Relaxed structures from a DFT study of As on Si's site next to interstitial C in Si (Fd-3m)

They can include metastable forms, forms that only their symmetry keeps from distorting, and reference structures, such as a clean host or a free molecule. Many lattices were held, and may come from another functional. Learned potentials proposed many of the starting structures, and made any amorphous part.

A supercell with the defect (1 As, 1 C and 63 Si atoms, charge +1), relaxed in r2SCAN:
65
Lattice="10.8884 0 0 0 0 10.8885 0 -10.8885 0" pbc="T T T"
Si 3.565 -7.595 0.448
Si 6.035 -10.017 0.477
Si 0.681 -10.192 0.682
Si 8.839 -7.497 0.686
Si 0.732 -4.821 0.701
Si 6.117 -4.766 0.679
Si 3.371 -2.074 0.717
Si 8.799 -1.984 0.692
C 4.781 -8.846 0.943
Si 10.21 -8.84 2.042
Si 2.18 -6.253 1.999
Si 7.458 -6.147 2.036
Si 10.201 -3.407 2.023
Si 2.039 -0.657 2.048
Si 7.361 -0.553 1.997
Si 4.777 -3.407 2.051
Si 4.718 -8.868 2.682
Si 8.809 -10.18 3.383
Si 0.714 -7.496 3.385
Si 3.41 -4.793 3.395
Si 8.836 -4.772 3.381
Si 0.667 -2.049 3.389
Si 6.111 -2.004 3.388
Si 3.277 -10.334 3.642
Si 6.192 -7.377 3.619
Si 10.23 -6.119 4.725
Si 2.033 -3.423 4.734
Si 7.49 -3.378 4.725
Si 10.18 -0.672 4.73
Si 7.53 -8.847 4.842
Si 1.978 -8.827 4.859
Si 4.745 -6.057 4.868
Si 4.777 -0.742 4.86
Si 0.626 -10.225 6.141
Si 8.891 -7.462 6.127
Si 0.673 -4.764 6.112
Si 6.149 -4.709 6.136
Si 3.376 -2.094 6.136
Si 8.848 -2.047 6.109
Si 6.132 -10.213 6.156
Si 3.384 -7.478 6.173
Si 4.786 -8.834 7.494
Si 10.206 -8.837 7.478
Si 2.016 -6.109 7.499
Si 7.524 -6.085 7.453
Si 4.749 -3.413 7.475
Si 10.209 -3.401 7.476
Si 2.01 -0.716 7.461
Si 7.509 -0.681 7.484
Si 3.352 -10.201 8.777
Si 8.888 -10.222 8.822
Si 0.646 -7.485 8.835
Si 6.162 -7.439 8.798
Si 3.385 -4.739 8.829
Si 6.156 -2.11 8.784
Si 8.86 -4.751 8.859
Si 0.663 -2.05 8.861
Si 7.558 -8.812 10.101
Si 4.795 -6.054 10.124
As 4.753 -0.734 10.138
Si 2.003 -8.851 10.161
Si 10.207 -6.124 10.221
Si 2.03 -3.409 10.206
Si 7.493 -3.401 10.226
Si 10.212 -0.676 10.219

A supercell with the defect (1 As, 1 C and 63 Si atoms, charge +1), relaxed in HSE06:
65
Lattice="10.8884 0 0 0 0 10.8885 0 -10.8885 0" pbc="T T T"
Si 3.567 -7.598 0.448
Si 6.032 -10.017 0.476
Si 0.68 -10.193 0.681
Si 8.838 -7.497 0.685
Si 0.733 -4.821 0.701
Si 6.118 -4.766 0.679
Si 3.373 -2.074 0.714
Si 8.799 -1.984 0.692
C 4.78 -8.849 0.953
Si 10.21 -8.84 2.042
Si 2.182 -6.255 1.998
Si 7.459 -6.147 2.036
Si 10.202 -3.407 2.022
Si 2.04 -0.657 2.045
Si 7.36 -0.552 1.995
Si 4.778 -3.406 2.05
Si 4.72 -8.867 2.688
Si 8.808 -10.18 3.382
Si 0.714 -7.495 3.385
Si 3.41 -4.794 3.394
Si 8.836 -4.772 3.381
Si 0.667 -2.049 3.387
Si 6.111 -2.004 3.388
Si 3.275 -10.336 3.645
Si 6.195 -7.372 3.624
Si 10.23 -6.118 4.725
Si 2.033 -3.423 4.731
Si 7.49 -3.377 4.724
Si 10.18 -0.672 4.728
Si 7.531 -8.848 4.842
Si 1.977 -8.827 4.858
Si 4.744 -6.054 4.869
Si 4.778 -0.743 4.861
Si 0.625 -10.225 6.141
Si 8.892 -7.462 6.128
Si 0.674 -4.764 6.112
Si 6.15 -4.707 6.138
Si 3.376 -2.096 6.135
Si 8.848 -2.047 6.109
Si 6.131 -10.212 6.156
Si 3.385 -7.479 6.173
Si 4.786 -8.833 7.495
Si 10.206 -8.838 7.478
Si 2.017 -6.11 7.498
Si 7.524 -6.086 7.454
Si 4.748 -3.412 7.476
Si 10.209 -3.4 7.475
Si 2.01 -0.716 7.459
Si 7.509 -0.68 7.483
Si 3.351 -10.202 8.777
Si 8.887 -10.221 8.822
Si 0.646 -7.485 8.835
Si 6.161 -7.439 8.8
Si 3.385 -4.74 8.829
Si 6.155 -2.109 8.785
Si 8.86 -4.751 8.858
Si 0.662 -2.05 8.86
Si 7.556 -8.812 10.101
Si 4.794 -6.055 10.125
As 4.752 -0.733 10.135
Si 2.003 -8.851 10.16
Si 10.208 -6.124 10.22
Si 2.03 -3.409 10.205
Si 7.494 -3.401 10.226
Si 10.211 -0.675 10.218

A supercell with the defect (1 As, 1 C and 63 Si atoms, charge +1), relaxed in PBEsol:
65
Lattice="10.8884 0 0 0 0 10.8885 0 -10.8885 0" pbc="T T T"
Si 3.568 -7.583 0.446
Si 6.044 -10.016 0.475
Si 0.68 -10.191 0.683
Si 8.842 -7.498 0.686
Si 0.736 -4.825 0.706
Si 6.119 -4.762 0.678
Si 3.37 -2.079 0.72
Si 8.796 -1.977 0.698
C 4.782 -8.842 0.935
Si 10.212 -8.841 2.044
Si 2.189 -6.257 1.998
Si 7.455 -6.15 2.029
Si 10.199 -3.409 2.019
Si 2.035 -0.662 2.044
Si 7.356 -0.544 1.998
Si 4.778 -3.409 2.055
Si 4.711 -8.881 2.691
Si 8.806 -10.177 3.384
Si 0.717 -7.494 3.382
Si 3.41 -4.794 3.398
Si 8.833 -4.776 3.376
Si 0.663 -2.052 3.387
Si 6.113 -2.003 3.386
Si 3.264 -10.35 3.65
Si 6.191 -7.374 3.617
Si 10.231 -6.118 4.72
Si 2.03 -3.423 4.732
Si 7.491 -3.379 4.72
Si 10.177 -0.673 4.725
Si 7.528 -8.845 4.843
Si 1.977 -8.824 4.861
Si 4.742 -6.058 4.873
Si 4.781 -0.747 4.864
Si 0.624 -10.229 6.139
Si 8.891 -7.457 6.124
Si 0.672 -4.766 6.111
Si 6.153 -4.708 6.134
Si 3.372 -2.096 6.137
Si 8.848 -2.05 6.107
Si 6.131 -10.211 6.155
Si 3.386 -7.482 6.177
Si 4.79 -8.835 7.499
Si 10.205 -8.835 7.472
Si 2.014 -6.111 7.499
Si 7.528 -6.08 7.455
Si 4.748 -3.415 7.471
Si 10.209 -3.401 7.475
Si 2.011 -0.713 7.464
Si 7.51 -0.682 7.481
Si 3.353 -10.197 8.784
Si 8.892 -10.227 8.818
Si 0.643 -7.487 8.835
Si 6.165 -7.437 8.8
Si 3.379 -4.737 8.826
Si 6.156 -2.114 8.779
Si 8.861 -4.745 8.865
Si 0.662 -2.05 8.861
Si 7.569 -8.809 10.096
Si 4.799 -6.044 10.119
As 4.754 -0.737 10.142
Si 2.002 -8.847 10.167
Si 10.209 -6.123 10.223
Si 2.027 -3.41 10.207
Si 7.495 -3.394 10.23
Si 10.213 -0.677 10.22

A supercell with the defect (1 As, 1 C and 63 Si atoms, charge +1), relaxed in RPBE:
65
Lattice="10.8884 0 0 0 0 10.8885 0 -10.8885 0" pbc="T T T"
Si 6.048 -10.015 0.483
Si 3.561 -7.582 0.451
Si 0.68 -10.192 0.682
Si 8.842 -7.497 0.685
Si 0.733 -4.823 0.704
Si 6.118 -4.763 0.678
Si 3.367 -2.082 0.722
Si 8.798 -1.98 0.697
C 4.784 -8.839 0.942
Si 10.211 -8.84 2.043
Si 2.183 -6.254 1.998
Si 7.456 -6.149 2.031
Si 10.2 -3.408 2.019
Si 2.035 -0.661 2.045
Si 7.36 -0.549 1.999
Si 4.778 -3.409 2.055
Si 4.715 -8.875 2.696
Si 8.809 -10.179 3.383
Si 0.715 -7.494 3.382
Si 3.41 -4.794 3.396
Si 8.834 -4.774 3.376
Si 0.664 -2.052 3.387
Si 6.113 -2.003 3.386
Si 3.266 -10.348 3.648
Si 6.195 -7.373 3.62
Si 10.23 -6.118 4.721
Si 2.031 -3.423 4.732
Si 7.491 -3.378 4.72
Si 10.178 -0.674 4.726
Si 7.53 -8.848 4.843
Si 1.976 -8.825 4.859
Si 4.742 -6.058 4.871
Si 4.781 -0.746 4.863
Si 0.624 -10.228 6.138
Si 8.892 -7.459 6.125
Si 0.673 -4.765 6.111
Si 6.152 -4.709 6.133
Si 3.373 -2.095 6.137
Si 8.848 -2.049 6.106
Si 6.131 -10.211 6.156
Si 3.385 -7.481 6.174
Si 4.787 -8.833 7.496
Si 10.206 -8.836 7.474
Si 2.015 -6.111 7.498
Si 7.526 -6.083 7.453
Si 4.749 -3.415 7.472
Si 10.209 -3.401 7.475
Si 2.009 -0.714 7.463
Si 7.51 -0.682 7.481
Si 3.349 -10.195 8.779
Si 8.891 -10.225 8.819
Si 0.644 -7.485 8.835
Si 6.162 -7.436 8.799
Si 3.38 -4.736 8.827
Si 6.163 -2.117 8.778
Si 8.862 -4.75 8.86
Si 0.661 -2.05 8.861
Si 7.565 -8.808 10.097
Si 4.796 -6.046 10.121
As 4.755 -0.737 10.142
Si 2.001 -8.847 10.165
Si 10.209 -6.123 10.222
Si 2.025 -3.411 10.207
Si 7.498 -3.399 10.229
Si 10.212 -0.677 10.221
